Relaxed structures from a DFT study of SiCl3CH3 adsorbed on Ru(0001)

They can include metastable forms and reference structures, such as a clean host or a free molecule. Learned potentials proposed many of the starting structures, and made any amorphous part.

A slab (CCl3H3Ru64Si), relaxed in rev-vdW-DF2 with the first 32 atoms held:
72
Lattice="10.8425 0 0 -5.4212 9.3898 0 0 0 25" pbc="T T F"
Ru 0 1.565 6
Ru 2.711 1.565 6
Ru 5.421 1.565 6
Ru 8.132 1.565 6
Ru -1.355 3.912 6
Ru 1.355 3.912 6
Ru 4.066 3.912 6
Ru 6.777 3.912 6
Ru -2.711 6.26 6
Ru 0 6.26 6
Ru 2.711 6.26 6
Ru 5.421 6.26 6
Ru -4.066 8.607 6
Ru -1.355 8.607 6
Ru 1.355 8.607 6
Ru 4.066 8.607 6
Ru 1.355 0.783 8.138
Ru 4.066 0.783 8.138
Ru 6.777 0.783 8.138
Ru 9.487 0.783 8.138
Ru 0 3.13 8.138
Ru 2.711 3.13 8.138
Ru 5.421 3.13 8.138
Ru 8.132 3.13 8.138
Ru -1.355 5.477 8.138
Ru 1.355 5.477 8.138
Ru 4.066 5.477 8.138
Ru 6.777 5.477 8.138
Ru -2.711 7.825 8.138
Ru 0 7.825 8.138
Ru 2.711 7.825 8.138
Ru 5.421 7.825 8.138
Ru 0.009 1.559 10.262
Ru 2.713 1.56 10.269
Ru 5.428 1.563 10.268
Ru 8.14 1.563 10.273
Ru -1.349 3.91 10.263
Ru 1.361 3.908 10.266
Ru 4.074 3.913 10.267
Ru 6.782 3.908 10.272
Ru -2.704 6.256 10.273
Ru 0.003 6.253 10.269
Ru 2.723 6.254 10.267
Ru 5.429 6.257 10.288
Ru -4.059 8.602 10.273
Ru -1.352 8.601 10.269
Ru 1.365 8.601 10.268
Ru 4.071 8.603 10.272
Ru 1.374 0.8 12.327
Ru 4.064 0.781 12.329
Ru 6.782 0.781 12.331
Ru 9.479 0.805 12.323
Ru -0.002 3.125 12.333
Ru 2.715 3.132 12.332
Ru 5.411 3.104 12.325
Ru 8.149 3.106 12.323
Ru -1.329 5.478 12.327
Ru 1.361 5.475 12.332
Ru 4.038 5.455 12.325
Ru -2.678 7.842 12.326
Ru 0.001 7.818 12.33
Ru 2.689 7.822 12.324
Ru 6.79 5.463 12.376
Ru 5.419 7.839 12.375
Cl 6.808 5.129 14.982
Cl 5.139 8.018 14.983
H -2.244 8.089 14.96
Si 6.653 6.966 15.964
C -2.596 7.887 15.988
H -1.832 7.291 16.509
H -2.732 8.847 16.507
Cl 5.967 6.568 17.852

A slab (CCl3H3Ru64Si), relaxed in rev-vdW-DF2 with the first 32 atoms held:
72
Lattice="10.8425 0 0 -5.4212 9.3898 0 0 0 25" pbc="T T F"
Ru 0 1.565 6
Ru 2.711 1.565 6
Ru 5.421 1.565 6
Ru 8.132 1.565 6
Ru -1.355 3.912 6
Ru 1.355 3.912 6
Ru 4.066 3.912 6
Ru 6.777 3.912 6
Ru -2.711 6.26 6
Ru 0 6.26 6
Ru 2.711 6.26 6
Ru 5.421 6.26 6
Ru -4.066 8.607 6
Ru -1.355 8.607 6
Ru 1.355 8.607 6
Ru 4.066 8.607 6
Ru 1.355 0.783 8.138
Ru 4.066 0.783 8.138
Ru 6.777 0.783 8.138
Ru 9.487 0.783 8.138
Ru 0 3.13 8.138
Ru 2.711 3.13 8.138
Ru 5.421 3.13 8.138
Ru 8.132 3.13 8.138
Ru -1.355 5.477 8.138
Ru 1.355 5.477 8.138
Ru 4.066 5.477 8.138
Ru 6.777 5.477 8.138
Ru -2.711 7.825 8.138
Ru 0 7.825 8.138
Ru 2.711 7.825 8.138
Ru 5.421 7.825 8.138
Ru 0.012 1.557 10.264
Ru 2.713 1.558 10.263
Ru 5.425 1.563 10.27
Ru 8.142 1.563 10.27
Ru -1.35 3.915 10.264
Ru 1.362 3.909 10.265
Ru 4.074 3.914 10.263
Ru 6.783 3.907 10.271
Ru -2.704 6.256 10.286
Ru 0 6.254 10.264
Ru 2.723 6.254 10.264
Ru 5.429 6.257 10.286
Ru -4.06 8.602 10.286
Ru -1.348 8.604 10.271
Ru 1.362 8.6 10.27
Ru 4.071 8.604 10.271
Ru 1.361 0.816 12.324
Ru 4.079 0.803 12.323
Ru 6.781 0.78 12.331
Ru 9.482 0.802 12.321
Ru 0.001 3.128 12.331
Ru 2.715 3.128 12.331
Ru 5.41 3.109 12.323
Ru 8.149 3.11 12.322
Ru -1.322 5.458 12.324
Ru 1.358 5.478 12.331
Ru 4.04 5.456 12.324
Ru 0.026 7.82 12.322
Ru 2.691 7.82 12.322
Ru 6.779 5.445 12.37
Ru -2.681 7.839 12.37
Ru 5.398 7.838 12.368
Cl 6.781 5.115 15.03
Cl -2.393 8.003 15.031
Cl 5.114 8.003 15.034
Si -4.06 7.04 15.785
C -4.06 7.038 17.634
H -3.165 6.52 18.006
H 5.888 6.521 18.007
H -4.059 8.07 18.009

A slab (CCl3H3Ru64Si), relaxed in rev-vdW-DF2 with the first 32 atoms held:
72
Lattice="10.8425 0 0 -5.4212 9.3898 0 0 0 25" pbc="T T F"
Ru 0 1.565 6
Ru 2.711 1.565 6
Ru 5.421 1.565 6
Ru 8.132 1.565 6
Ru -1.355 3.912 6
Ru 1.355 3.912 6
Ru 4.066 3.912 6
Ru 6.777 3.912 6
Ru -2.711 6.26 6
Ru 0 6.26 6
Ru 2.711 6.26 6
Ru 5.421 6.26 6
Ru -4.066 8.607 6
Ru -1.355 8.607 6
Ru 1.355 8.607 6
Ru 4.066 8.607 6
Ru 1.355 0.783 8.138
Ru 4.066 0.783 8.138
Ru 6.777 0.783 8.138
Ru 9.487 0.783 8.138
Ru 0 3.13 8.138
Ru 2.711 3.13 8.138
Ru 5.421 3.13 8.138
Ru 8.132 3.13 8.138
Ru -1.355 5.477 8.138
Ru 1.355 5.477 8.138
Ru 4.066 5.477 8.138
Ru 6.777 5.477 8.138
Ru -2.711 7.825 8.138
Ru 0 7.825 8.138
Ru 2.711 7.825 8.138
Ru 5.421 7.825 8.138
Ru 0.006 1.561 10.265
Ru 2.72 1.564 10.265
Ru 5.427 1.561 10.274
Ru 8.138 1.563 10.263
Ru -1.352 3.906 10.269
Ru 1.366 3.908 10.265
Ru 4.073 3.909 10.284
Ru 6.782 3.91 10.274
Ru -2.708 6.253 10.272
Ru 0.009 6.254 10.268
Ru 2.716 6.255 10.275
Ru 5.428 6.254 10.273
Ru -4.062 8.602 10.269
Ru -1.349 8.604 10.268
Ru 1.364 8.605 10.272
Ru 4.075 8.602 10.262
Ru 1.36 0.785 12.33
Ru 4.056 0.76 12.326
Ru 6.794 0.76 12.323
Ru 9.486 0.779 12.334
Ru 0.006 3.128 12.331
Ru 2.683 3.109 12.325
Ru 8.158 3.131 12.326
Ru -1.355 5.47 12.331
Ru 1.336 5.474 12.325
Ru 6.813 5.496 12.327
Ru -2.713 7.823 12.331
Ru 0.006 7.824 12.329
Ru 2.703 7.847 12.323
Ru 5.439 7.843 12.326
Ru 5.432 3.109 12.376
Ru 4.056 5.492 12.375
H 2.245 2.867 14.968
Cl 5.703 2.929 14.988
Cl 4.04 5.821 14.988
C 2.597 3.068 15.996
Si 4.192 3.985 15.971
H 2.729 2.108 16.517
H 1.835 3.667 16.517
Cl 4.883 4.382 17.857

A slab (CCl3H3Ru64Si), relaxed in rev-vdW-DF2 with the first 32 atoms held:
72
Lattice="10.8425 0 0 -5.4212 9.3898 0 0 0 25" pbc="T T F"
Ru 0 1.565 6
Ru 2.711 1.565 6
Ru 5.421 1.565 6
Ru 8.132 1.565 6
Ru -1.355 3.912 6
Ru 1.355 3.912 6
Ru 4.066 3.912 6
Ru 6.777 3.912 6
Ru -2.711 6.26 6
Ru 0 6.26 6
Ru 2.711 6.26 6
Ru 5.421 6.26 6
Ru -4.066 8.607 6
Ru -1.355 8.607 6
Ru 1.355 8.607 6
Ru 4.066 8.607 6
Ru 1.355 0.783 8.138
Ru 4.066 0.783 8.138
Ru 6.777 0.783 8.138
Ru 9.487 0.783 8.138
Ru 0 3.13 8.138
Ru 2.711 3.13 8.138
Ru 5.421 3.13 8.138
Ru 8.132 3.13 8.138
Ru -1.355 5.477 8.138
Ru 1.355 5.477 8.138
Ru 4.066 5.477 8.138
Ru 6.777 5.477 8.138
Ru -2.711 7.825 8.138
Ru 0 7.825 8.138
Ru 2.711 7.825 8.138
Ru 5.421 7.825 8.138
Ru 0.006 1.563 10.263
Ru 2.716 1.56 10.266
Ru 5.43 1.565 10.267
Ru 8.137 1.56 10.272
Ru -1.349 3.909 10.273
Ru 1.359 3.905 10.269
Ru 4.078 3.907 10.267
Ru 6.784 3.91 10.288
Ru -2.704 6.255 10.273
Ru 0.004 6.254 10.269
Ru 2.72 6.253 10.269
Ru 5.426 6.256 10.272
Ru -4.057 8.602 10.262
Ru -1.352 8.602 10.269
Ru 1.362 8.605 10.268
Ru 4.074 8.605 10.273
Ru 1.353 0.778 12.333
Ru 4.07 0.784 12.332
Ru 6.767 0.757 12.325
Ru 9.504 0.759 12.323
Ru 0.025 3.131 12.327
Ru 2.716 3.127 12.332
Ru 5.393 3.108 12.325
Ru -1.322 5.494 12.325
Ru 1.356 5.47 12.33
Ru 4.044 5.475 12.324
Ru -2.693 7.842 12.328
Ru -0.003 7.823 12.329
Ru 2.716 7.823 12.331
Ru 5.413 7.847 12.323
Ru 8.145 3.115 12.376
Ru 6.774 5.492 12.375
Cl 8.155 2.78 14.986
H -0.895 5.735 14.965
Cl 6.489 5.669 14.984
Si 8.001 4.617 15.97
C -1.248 5.537 15.994
H -0.485 4.943 16.519
H -1.384 6.499 16.509
Cl 7.31 4.223 17.856

A slab (CCl3H3Ru64Si), relaxed in rev-vdW-DF2 with the first 32 atoms held:
72
Lattice="10.8425 0 0 -5.4212 9.3898 0 0 0 25" pbc="T T F"
Ru 0 1.565 6
Ru 2.711 1.565 6
Ru 5.421 1.565 6
Ru 8.132 1.565 6
Ru -1.355 3.912 6
Ru 1.355 3.912 6
Ru 4.066 3.912 6
Ru 6.777 3.912 6
Ru -2.711 6.26 6
Ru 0 6.26 6
Ru 2.711 6.26 6
Ru 5.421 6.26 6
Ru -4.066 8.607 6
Ru -1.355 8.607 6
Ru 1.355 8.607 6
Ru 4.066 8.607 6
Ru 1.355 0.783 8.138
Ru 4.066 0.783 8.138
Ru 6.777 0.783 8.138
Ru 9.487 0.783 8.138
Ru 0 3.13 8.138
Ru 2.711 3.13 8.138
Ru 5.421 3.13 8.138
Ru 8.132 3.13 8.138
Ru -1.355 5.477 8.138
Ru 1.355 5.477 8.138
Ru 4.066 5.477 8.138
Ru 6.777 5.477 8.138
Ru -2.711 7.825 8.138
Ru 0 7.825 8.138
Ru 2.711 7.825 8.138
Ru 5.421 7.825 8.138
Ru 0.003 1.558 10.263
Ru 2.715 1.563 10.27
Ru 5.431 1.563 10.27
Ru 8.143 1.557 10.264
Ru -1.348 3.908 10.265
Ru 1.363 3.914 10.263
Ru 4.073 3.908 10.271
Ru 6.782 3.915 10.264
Ru -2.71 6.254 10.264
Ru 0.013 6.254 10.264
Ru 2.719 6.257 10.286
Ru 5.427 6.256 10.286
Ru -4.058 8.604 10.271
Ru -1.349 8.6 10.27
Ru 1.36 8.604 10.271
Ru 4.072 8.602 10.286
Ru 1.368 0.803 12.323
Ru 4.07 0.78 12.331
Ru 6.771 0.802 12.321
Ru 9.492 0.816 12.324
Ru 0.004 3.128 12.331
Ru 2.699 3.109 12.323
Ru 5.438 3.11 12.322
Ru 8.133 3.128 12.331
Ru -1.353 5.478 12.331
Ru 1.329 5.456 12.324
Ru 6.81 5.458 12.324
Ru -2.684 7.82 12.322
Ru -0.02 7.82 12.321
Ru 4.068 5.445 12.37
Ru 2.688 7.838 12.368
Ru 5.45 7.839 12.37
Cl 4.072 5.116 15.034
Cl 2.404 8.003 15.036
Cl 5.739 8.004 15.027
Si 4.073 7.042 15.786
C 4.08 7.045 17.635
H 3.189 6.527 18.014
H 4.979 6.532 18.006
H 4.078 8.08 18.006
